Relaxed structures from a DFT study of monolayer SnSe2 on a polar monolayer of α-In2Se3-type Ga2Se3; 1×1 on 1×1 cells, the polar layer strained to fit

They can include metastable forms, forms that only their symmetry keeps from distorting, and reference structures, such as a clean host or a free molecule. Many lattices were held, and may come from another functional.

A free-standing sheet (2 Ga, 5 Se and 1 Sn atoms), loosely relaxed in rev-vdW-DF2:
8
Lattice="3.3242 -1.9192 0 3.3242 1.9192 0 0 0 27" pbc="T T F"
Se 4.432 0 6.844
Ga 0 0 7.984
Se 0 0 10.339
Ga 2.216 0 11.934
Se 4.432 0 13.182
Se 4.432 0 16.953
Sn 0 0 18.562
Se 2.216 0 20.167

A free-standing sheet (2 Ga, 5 Se and 1 Sn atoms), loosely relaxed in rev-vdW-DF2:
8
Lattice="3.3242 -1.9192 0 3.3242 1.9192 0 0 0 27" pbc="T T F"
Se 4.432 0 7.181
Ga 0 0 8.322
Se 0 0 10.681
Ga 2.216 0 12.269
Se 4.432 0 13.518
Se 2.216 0 16.634
Sn 4.432 0 18.242
Se 0 0 19.845

A free-standing sheet (2 Ga, 5 Se and 1 Sn atoms), loosely relaxed in rev-vdW-DF2:
8
Lattice="3.3242 -1.9192 0 3.3242 1.9192 0 0 0 27" pbc="T T F"
Se 4.432 0 7.221
Ga 0 0 8.362
Se 0 0 10.717
Ga 2.216 0 12.309
Se 4.432 0 13.559
Se 2.216 0 16.568
Sn 0 0 18.177
Se 4.432 0 19.781

A free-standing sheet (2 Ga, 5 Se and 1 Sn atoms), loosely relaxed in rev-vdW-DF2:
8
Lattice="3.3242 -1.9192 0 3.3242 1.9192 0 0 0 27" pbc="T T F"
Se 4.432 0 7.221
Ga 0 0 8.361
Se 0 0 10.716
Ga 2.216 0 12.311
Se 4.432 0 13.559
Se 0 0 16.568
Sn 4.432 0 18.177
Se 2.216 0 19.78

A free-standing sheet (2 Ga, 5 Se and 1 Sn atoms), loosely relaxed in rev-vdW-DF2:
8
Lattice="3.3242 -1.9192 0 3.3242 1.9192 0 0 0 27" pbc="T T F"
Se 4.432 0 6.84
Ga 0 0 7.98
Se 0 0 10.335
Ga 2.216 0 11.93
Se 4.432 0 13.178
Se 4.432 0 16.96
Sn 2.216 0 18.568
Se 0 0 20.174

A free-standing sheet (2 Ga, 5 Se and 1 Sn atoms), relaxed in r2SCAN+rVV10:
8
Lattice="3.3045 -1.9078 0 3.3045 1.9078 0 0 0 27" pbc="T T F"
Se 4.406 0 7.24
Ga 0 0 8.355
Se 0 0 10.681
Ga 2.203 0 12.272
Se 4.406 0 13.494
Se 0 0 16.627
Sn 2.203 0 18.209
Se 4.406 0 19.789

A free-standing sheet (2 Ga, 5 Se and 1 Sn atoms), loosely relaxed in rev-vdW-DF2:
8
Lattice="3.3242 -1.9192 0 3.3242 1.9192 0 0 0 27" pbc="T T F"
Se 2.216 0 7.18
Ga 0 0 8.428
Se 4.432 0 10.022
Ga 4.432 0 12.382
Se 2.216 0 13.523
Se 4.432 0 16.628
Sn 0 0 18.239
Se 2.216 0 19.841

A free-standing sheet (2 Ga, 5 Se and 1 Sn atoms), loosely relaxed in rev-vdW-DF2:
8
Lattice="3.3242 -1.9192 0 3.3242 1.9192 0 0 0 27" pbc="T T F"
Se 2.216 0 6.823
Ga 0 0 8.07
Se 4.432 0 9.664
Ga 4.432 0 12.022
Se 2.216 0 13.161
Se 2.216 0 16.984
Sn 4.432 0 18.594
Se 0 0 20.198

A free-standing sheet (2 Ga, 5 Se and 1 Sn atoms), loosely relaxed in rev-vdW-DF2:
8
Lattice="3.3242 -1.9192 0 3.3242 1.9192 0 0 0 27" pbc="T T F"
Se 2.216 0 7.192
Ga 0 0 8.442
Se 4.432 0 10.035
Ga 4.432 0 12.397
Se 2.216 0 13.533
Se 0 0 16.607
Sn 2.216 0 18.219
Se 4.432 0 19.819

A free-standing sheet (2 Ga, 5 Se and 1 Sn atoms), loosely relaxed in rev-vdW-DF2:
8
Lattice="3.3242 -1.9192 0 3.3242 1.9192 0 0 0 27" pbc="T T F"
Se 2.216 0 6.822
Ga 0 0 8.07
Se 4.432 0 9.663
Ga 4.432 0 12.022
Se 2.216 0 13.161
Se 2.216 0 16.985
Sn 0 0 18.595
Se 4.432 0 20.199

A free-standing sheet (2 Ga, 5 Se and 1 Sn atoms), loosely relaxed in rev-vdW-DF2:
8
Lattice="3.3242 -1.9192 0 3.3242 1.9192 0 0 0 27" pbc="T T F"
Se 2.216 0 7.166
Ga 0 0 8.416
Se 4.432 0 10.007
Ga 4.432 0 12.369
Se 2.216 0 13.506
Se 4.432 0 16.653
Sn 2.216 0 18.263
Se 0 0 19.864

A free-standing sheet (2 Ga, 5 Se and 1 Sn atoms), relaxed in r2SCAN+rVV10:
8
Lattice="3.3045 -1.9078 0 3.3045 1.9078 0 0 0 27" pbc="T T F"
Se 2.203 0 7.22
Ga 0 0 8.442
Se 4.406 0 10.034
Ga 4.406 0 12.36
Se 2.203 0 13.473
Se 0 0 16.659
Sn 4.406 0 18.241
Se 2.203 0 19.821

A free-standing sheet (2 Ga, 5 Se and 1 Sn atoms), relaxed in rev-vdW-DF2:
8
Lattice="3.3242 -1.9192 0 3.3242 1.9192 0 0 0 27" pbc="T T F"
Se 4.432 0 7.246
Ga 0 0 8.387
Se 0 0 10.744
Ga 2.216 0 12.336
Se 4.432 0 13.585
Se 0 0 16.525
Sn 2.216 0 18.133
Se 4.432 0 19.738

A free-standing sheet (2 Ga, 5 Se and 1 Sn atoms), relaxed in rev-vdW-DF2:
8
Lattice="3.3242 -1.9192 0 3.3242 1.9192 0 0 0 27" pbc="T T F"
Se 2.216 0 7.203
Ga 0 0 8.451
Se 4.432 0 10.044
Ga 4.432 0 12.404
Se 2.216 0 13.543
Se 0 0 16.592
Sn 4.432 0 18.202
Se 2.216 0 19.805

A free-standing sheet (2 Ga, 5 Se and 1 Sn atoms), relaxed in optB86b-vdW:
8
Lattice="3.3177 -1.9155 0 3.3177 1.9155 0 0 0 27" pbc="T T F"
Se 4.424 0 7.242
Ga 0 0 8.385
Se 0 0 10.739
Ga 2.212 0 12.329
Se 4.424 0 13.578
Se 0 0 16.53
Sn 2.212 0 18.139
Se 4.424 0 19.744

A free-standing sheet (2 Ga, 5 Se and 1 Sn atoms), relaxed in optB86b-vdW:
8
Lattice="3.3177 -1.9155 0 3.3177 1.9155 0 0 0 27" pbc="T T F"
Se 2.212 0 7.201
Ga 0 0 8.45
Se 4.424 0 10.042
Ga 4.424 0 12.399
Se 2.212 0 13.539
Se 0 0 16.593
Sn 4.424 0 18.204
Se 2.212 0 19.807
